Relaxed structures: SrMg2P2

Films of SrMg2P2 with (11-20) faces were cut to different thicknesses. Each has the bulk's composition, and bare surfaces. Indices refer to the conventional cell of the ordered crystal (P-3m1). The in-plane lattice was held at the bulk's, and all atoms relaxed.

SrMg2P2 (P-3m1), relaxed in HSE06:
{"group": "P-3m1", "cell": {"a": 4.294, "c": 7.242}, "sites": [["Mg", "2d", "1/3", "2/3", 0.3711], ["P", "2d", "1/3", "2/3", 0.7349], ["Sr", "1a", 0, 0, 0]]}

The (11-20) surface of SrMg2P2 (P-3m1), 6.4 Å film, relaxed in HSE06:
15
Lattice="7.2427 0 0 0 7.4375 0 0 0 17.2774" pbc="T T F"
P 1.975 1.302 6.46
Sr 0 3.719 6.542
P 5.268 6.136 6.46
Mg 4.478 1.073 6.707
Mg 2.765 6.364 6.707
Sr 0 0 8.639
Mg 2.635 2.434 8.639
P 5.389 2.523 8.639
P 1.853 4.915 8.639
Mg 4.607 5.004 8.639
Mg 4.478 1.073 10.571
Mg 2.765 6.364 10.571
Sr 0 3.719 10.736
P 1.975 1.302 10.818
P 5.268 6.136 10.818

The (11-20) surface of SrMg2P2 (P-3m1), 6.4 Å film, relaxed in PBEsol:
15
Lattice="7.1711 0 0 0 7.409 0 0 0 17.2774" pbc="T T F"
P 1.93 1.3 6.459
P 5.241 6.109 6.459
Sr 0 3.704 6.555
Mg 4.442 1.077 6.695
Mg 2.729 6.332 6.695
Sr 0 0 8.639
Mg 2.605 2.42 8.639
P 5.351 2.514 8.639
P 1.82 4.895 8.639
Mg 4.566 4.989 8.639
Mg 4.442 1.077 10.582
Mg 2.729 6.332 10.582
Sr 0 3.704 10.722
P 1.93 1.3 10.819
P 5.241 6.109 10.819

The (11-20) surface of SrMg2P2 (P-3m1), 6.4 Å film, relaxed in r2SCAN:
15
Lattice="7.2568 0 0 0 7.4443 0 0 0 17.2774" pbc="T T F"
P 1.98 1.301 6.466
Sr 0 3.722 6.534
P 5.277 6.144 6.466
Mg 4.484 1.077 6.7
Mg 2.773 6.367 6.7
Sr 0 0 8.639
Mg 2.646 2.442 8.639
P 5.394 2.523 8.639
P 1.863 4.921 8.639
Mg 4.611 5.002 8.639
Mg 4.484 1.077 10.577
Mg 2.773 6.367 10.577
Sr 0 3.722 10.744
P 1.98 1.301 10.812
P 5.277 6.144 10.812

The (11-20) surface of SrMg2P2 (P-3m1), 8.6 Å film, relaxed in HSE06:
20
Lattice="7.2427 0 0 0 7.4375 0 0 0 19.4162" pbc="T T F"
P 1.959 1.285 6.5
P 5.284 6.153 6.5
Sr 0 3.719 6.589
Mg 4.463 1.093 6.698
Mg 2.78 6.344 6.698
Sr 0 0 8.523
Mg 2.662 2.468 8.635
P 5.353 2.504 8.602
P 1.89 4.933 8.602
Mg 4.58 4.969 8.635
P 1.89 1.215 10.814
Mg 4.58 1.251 10.781
Mg 2.662 6.187 10.781
P 5.353 6.223 10.814
Sr 0 3.719 10.893
Mg 2.78 2.626 12.718
Mg 4.463 4.812 12.718
Sr 0 0 12.827
P 5.284 2.434 12.917
P 1.959 5.003 12.917

The (11-20) surface of SrMg2P2 (P-3m1), 8.6 Å film, relaxed in PBEsol:
20
Lattice="7.1711 0 0 0 7.409 0 0 0 19.4162" pbc="T T F"
P 1.918 1.285 6.505
P 5.253 6.124 6.505
Sr 0 3.704 6.607
Mg 4.43 1.097 6.692
Mg 2.741 6.312 6.692
Sr 0 0 8.532
Mg 2.631 2.458 8.642
P 5.321 2.494 8.61
P 1.85 4.914 8.61
Mg 4.54 4.951 8.642
P 1.85 1.21 10.806
Mg 4.54 1.247 10.774
Mg 2.631 6.162 10.774
P 5.321 6.199 10.806
Sr 0 3.704 10.885
Mg 2.741 2.607 12.724
Mg 4.43 4.801 12.724
Sr 0 0 12.809
P 5.253 2.42 12.912
P 1.918 4.989 12.912

The (11-20) surface of SrMg2P2 (P-3m1), 8.6 Å film, relaxed in r2SCAN:
20
Lattice="7.2568 0 0 0 7.4443 0 0 0 19.4162" pbc="T T F"
P 1.965 1.283 6.504
P 5.292 6.161 6.504
Sr 0 3.722 6.579
Mg 4.47 1.096 6.693
Mg 2.787 6.348 6.693
Sr 0 0 8.524
Mg 2.67 2.473 8.636
P 5.359 2.505 8.602
P 1.898 4.939 8.602
Mg 4.587 4.971 8.636
P 1.898 1.217 10.814
Mg 4.587 1.249 10.781
Mg 2.67 6.195 10.781
P 5.359 6.228 10.814
Sr 0 3.722 10.892
Mg 2.787 2.626 12.723
Mg 4.47 4.819 12.723
Sr 0 0 12.837
P 5.292 2.439 12.912
P 1.965 5.006 12.912

The (11-20) surface of SrMg2P2 (P-3m1), 10.7 Å film, relaxed in HSE06:
25
Lattice="7.2427 0 0 0 7.4375 0 0 0 21.5549" pbc="T T F"
P 1.963 1.29 6.473
P 5.28 6.147 6.473
Sr 0 3.719 6.568
Mg 4.468 1.084 6.69
Mg 2.775 6.353 6.69
Sr 0 0 8.547
Mg 2.667 2.453 8.619
P 5.357 2.504 8.611
P 1.886 4.933 8.611
Mg 4.575 4.984 8.619
P 1.934 1.247 10.777
Mg 4.562 1.219 10.777
Sr 0 3.719 10.777
Mg 2.681 6.219 10.777
P 5.309 6.19 10.777
Mg 2.667 2.453 12.936
P 5.357 2.504 12.944
P 1.886 4.933 12.944
Mg 4.575 4.984 12.936
Sr 0 0 13.008
Mg 4.468 1.084 14.865
Mg 2.775 6.353 14.865
Sr 0 3.719 14.987
P 1.963 1.29 15.082
P 5.28 6.147 15.082

The (11-20) surface of SrMg2P2 (P-3m1), 10.7 Å film, relaxed in PBEsol:
25
Lattice="7.1711 0 0 0 7.409 0 0 0 21.5549" pbc="T T F"
P 1.921 1.29 6.481
P 5.25 6.119 6.481
Sr 0 3.704 6.591
Mg 4.434 1.088 6.686
Mg 2.737 6.321 6.686
Sr 0 0 8.56
Mg 2.635 2.442 8.628
P 5.322 2.495 8.622
P 1.849 4.914 8.622
Mg 4.536 4.967 8.628
P 1.889 1.241 10.777
Mg 4.522 1.215 10.777
Sr 0 3.704 10.777
Mg 2.649 6.194 10.777
P 5.282 6.168 10.777
Mg 2.635 2.442 12.927
P 5.322 2.495 12.933
P 1.849 4.914 12.933
Mg 4.536 4.967 12.927
Sr 0 0 12.995
Mg 4.434 1.088 14.869
Mg 2.737 6.321 14.869
Sr 0 3.704 14.964
P 1.921 1.29 15.074
P 5.25 6.119 15.074

The (11-20) surface of SrMg2P2 (P-3m1), 10.7 Å film, relaxed in r2SCAN:
25
Lattice="7.2568 0 0 0 7.4443 0 0 0 21.5549" pbc="T T F"
P 1.969 1.289 6.477
P 5.288 6.155 6.477
Sr 0 3.722 6.557
Mg 4.475 1.088 6.683
Mg 2.782 6.356 6.683
Sr 0 0 8.546
Mg 2.675 2.459 8.619
P 5.363 2.506 8.61
P 1.894 4.939 8.61
Mg 4.582 4.986 8.619
P 1.941 1.249 10.777
Mg 4.569 1.22 10.777
Sr 0 3.722 10.777
Mg 2.687 6.225 10.777
P 5.316 6.195 10.777
Mg 2.675 2.459 12.936
P 5.363 2.506 12.945
P 1.894 4.939 12.945
Mg 4.582 4.986 12.936
Sr 0 0 13.009
Mg 4.475 1.088 14.872
Mg 2.782 6.356 14.872
Sr 0 3.722 14.998
P 1.969 1.289 15.078
P 5.288 6.155 15.078

The (11-20) surface of SrMg2P2 (P-3m1), 12.8 Å film, relaxed in HSE06:
30
Lattice="7.2427 0 0 0 7.4375 0 0 0 23.6936" pbc="T T F"
P 1.961 1.288 6.482
P 5.282 6.15 6.482
Sr 0 3.719 6.569
Mg 4.466 1.088 6.688
Mg 2.777 6.349 6.688
Sr 0 0 8.535
Mg 2.665 2.46 8.622
P 5.358 2.505 8.6
P 1.885 4.933 8.6
Mg 4.577 4.978 8.622
P 1.927 1.242 10.792
Mg 4.557 1.233 10.767
Sr 0 3.719 10.807
Mg 2.686 6.204 10.767
P 5.316 6.195 10.792
Sr 0 0 12.887
Mg 2.686 2.485 12.927
P 5.316 2.476 12.901
P 1.927 4.961 12.901
Mg 4.557 4.952 12.927
P 1.885 1.214 15.093
Mg 4.577 1.259 15.071
Mg 2.665 6.179 15.071
P 5.358 6.224 15.093
Sr 0 3.719 15.158
Mg 2.777 2.631 17.005
Mg 4.466 4.807 17.005
Sr 0 0 17.125
P 5.282 2.431 17.212
P 1.961 5.006 17.212

The (11-20) surface of SrMg2P2 (P-3m1), 12.8 Å film, relaxed in PBEsol:
30
Lattice="7.1711 0 0 0 7.409 0 0 0 23.6936" pbc="T T F"
P 1.919 1.287 6.495
P 5.252 6.122 6.495
Sr 0 3.704 6.596
Mg 4.432 1.092 6.69
Mg 2.739 6.317 6.69
Sr 0 0 8.553
Mg 2.634 2.45 8.636
P 5.324 2.495 8.615
P 1.847 4.914 8.615
Mg 4.537 4.959 8.636
P 1.885 1.237 10.796
Mg 4.519 1.229 10.769
Sr 0 3.704 10.812
Mg 2.653 6.18 10.769
P 5.286 6.172 10.796
Sr 0 0 12.882
Mg 2.653 2.475 12.924
P 5.286 2.467 12.897
P 1.885 4.942 12.897
Mg 4.519 4.934 12.924
P 1.847 1.21 15.079
Mg 4.537 1.255 15.058
Sr 0 3.704 15.141
Mg 2.634 6.154 15.058
P 5.324 6.199 15.079
Mg 2.739 2.612 17.004
Mg 4.432 4.797 17.004
Sr 0 0 17.097
P 5.252 2.418 17.198
P 1.919 4.991 17.198

The (11-20) surface of SrMg2P2 (P-3m1), 12.8 Å film, relaxed in r2SCAN:
30
Lattice="7.2568 0 0 0 7.4443 0 0 0 23.6936" pbc="T T F"
P 1.967 1.286 6.484
P 5.29 6.158 6.484
Sr 0 3.722 6.557
Mg 4.473 1.092 6.681
Mg 2.784 6.353 6.681
Sr 0 0 8.533
Mg 2.674 2.465 8.621
P 5.363 2.506 8.598
P 1.893 4.938 8.598
Mg 4.583 4.979 8.621
P 1.934 1.244 10.791
Mg 4.564 1.234 10.767
Sr 0 3.722 10.805
Mg 2.692 6.21 10.767
P 5.323 6.201 10.791
Sr 0 0 12.889
Mg 2.692 2.488 12.927
P 5.323 2.479 12.903
P 1.934 4.966 12.903
Mg 4.564 4.956 12.927
P 1.893 1.216 15.096
Mg 4.583 1.257 15.072
Mg 2.674 6.187 15.072
P 5.363 6.228 15.096
Sr 0 3.722 15.161
Mg 2.784 2.63 17.012
Mg 4.473 4.814 17.012
Sr 0 0 17.137
P 5.29 2.436 17.209
P 1.967 5.008 17.209
